Relaxed point defects in Zn2TiO4 (P4322)

Each is one defect in a periodic cell, named by the atoms that it adds and removes. Nearby atoms may have rearranged, and its site needn't be the most stable one. Unless it was free, the lattice is the bulk crystal's, which may come from another functional.

Ti in place of one O atom (O63Ti17Zn32, charge +5, atomic moments summing to 0.7 μB), loosely relaxed in r2SCAN:
112
Lattice="5.9994 5.9994 -8.38 5.9994 -5.9994 -8.38 -5.9994 5.9994 -8.38" pbc="T T T"
Zn 4.334 7.327 -21.67
Zn 6.022 4.514 -20.92
O 4.442 5.741 -20.791
O 4.433 3.145 -20.714
O 3.058 4.345 -18.912
O 5.826 1.537 -18.826
Ti 4.595 3.029 -18.788
Zn 4.577 5.951 -18.788
O 3.08 1.504 -18.713
O 9.068 1.544 -18.749
O 5.886 4.361 -18.746
O 3.083 7.635 -18.742
Zn 1.462 4.458 -17.751
Zn 1.51 10.458 -17.833
Ti 8.925 1.293 -16.906
O 10.433 0.142 -16.777
Ti 3.01 1.364 -16.838
Zn 5.969 1.407 -16.752
O 4.351 2.852 -16.837
O 4.418 6.171 -16.783
Ti 2.976 7.44 -16.8
O 1.559 0.087 -16.722
O 4.385 0.104 -16.7
O 7.562 0.067 -16.703
O 1.591 6.129 -16.713
O 1.492 2.803 -16.603
O 7.608 2.818 -16.614
O 1.577 8.9 -16.639
Zn 4.545 4.512 -15.8
Zn -1.142 5.804 -14.964
O 2.809 1.548 -14.756
O 9.08 1.695 -14.822
O 2.949 7.646 -14.835
Zn 1.564 -0.102 -14.709
Ti 7.325 2.973 -14.69
Ti 1.71 3.09 -14.713
O -0.032 4.144 -14.738
O 6.163 4.415 -14.703
O 0.109 7.496 -14.672
Ti 1.423 9.005 -14.661
O 0.149 10.411 -14.674
Zn 7.441 -0.072 -14.648
O 6.15 1.541 -14.648
O 2.918 4.445 -14.622
Zn 1.683 6.121 -14.613
O 8.92 -1.585 -14.476
Zn 4.458 1.479 -13.582
Zn -1.592 7.714 -13.504
O -1.543 5.81 -12.859
O 1.574 3.076 -12.79
O 7.639 3.101 -12.771
O 1.557 9.068 -12.714
Zn 5.985 -1.431 -12.587
O 4.386 -0.172 -12.559
O 1.561 -0.14 -12.63
O 7.607 -0.128 -12.576
Zn 5.994 4.569 -12.612
O 1.569 5.826 -12.636
O 4.387 5.85 -12.623
O 4.398 -2.927 -12.45
Ti 8.922 -1.497 -12.479
Ti 2.969 -1.436 -12.549
O -1.59 3.106 -12.527
O 4.379 3.111 -12.483
Zn 0.057 4.489 -12.511
Ti -3.023 4.566 -12.519
Ti 3.027 4.56 -12.483
Zn 1.536 1.51 -11.564
Zn 7.515 1.531 -11.553
Zn 1.453 7.484 -11.555
O -2.886 4.477 -10.657
Ti 4.58 -3.004 -10.586
O 3.093 -1.636 -10.615
O 3.065 4.43 -10.626
O 5.877 4.406 -10.55
O 5.84 -4.444 -10.543
O 5.849 -1.621 -10.491
O -0.132 1.595 -10.517
O 5.856 1.581 -10.534
Ti 4.604 2.979 -10.486
O -0.154 4.414 -10.499
Zn 4.577 5.969 -10.517
Zn 4.548 -0.037 -10.442
O 3.1 1.59 -10.372
Ti -1.404 2.954 -10.447
Zn -1.427 5.97 -10.442
Zn 1.583 -1.546 -9.362
Zn 1.485 4.43 -9.435
Zn 6.057 -4.644 -8.554
O -1.572 2.909 -8.554
O 4.406 2.97 -8.584
O 4.451 -3.165 -8.508
Ti 2.974 1.472 -8.451
Zn 6.05 1.548 -8.478
O 1.609 0.148 -8.388
O 4.458 0.251 -8.392
Zn 0.01 1.443 -8.367
O 1.59 2.905 -8.241
Zn -1.505 4.423 -7.3
Zn 4.464 4.482 -7.32
Ti 4.365 -2.83 -6.733
O 2.954 1.594 -6.441
O 3.019 -1.615 -6.265
Zn 1.497 0.02 -6.322
O 0.181 1.577 -6.291
Ti 1.458 2.987 -6.29
O 0.145 4.373 -6.255
O -3.097 4.352 -6.139
Zn -1.479 1.519 -5.277
O 1.609 -0.153 -4.27
O 1.609 3.072 -4.305
Zn 1.52 1.48 -3.175
